Relaxed surfaces of BaSeTe2Ac7Sb5 (P4/mmm)

Miller indices refer to the conventional cell with roughly a = 4.8 Å, c = 26.9 Å. A slab's termination, or an adsorbate's site, needn't be the most stable one. Unless it was free, the lattice is the bulk crystal's, which may come from another functional.

A (001) slab (7 Ac, 1 Ba, 5 Sb, 1 Se and 2 Te atoms), relaxed in r2SCAN+rVV10 with the first 8 atoms held:
16
Lattice="4.7579 0 0 0 4.7579 0 0 0 39.3954" pbc="T T F"
Sb 2.379 2.379 14.498
Ac 0 0 14.654
Sb 0 0 17.954
Ac 2.379 2.379 17.958
Ac 0 0 21.331
Sb 2.379 2.379 21.331
Sb 0 0 24.709
Ac 2.379 2.379 24.705
Ba 0 0 7.88
Se 2.379 2.379 7.968
Te 0 0 11.211
Ac 2.379 2.379 11.189
Ac 0 0 28.035
Sb 2.379 2.379 28.099
Ac 2.379 2.379 31.27
Te 0 0 31.596
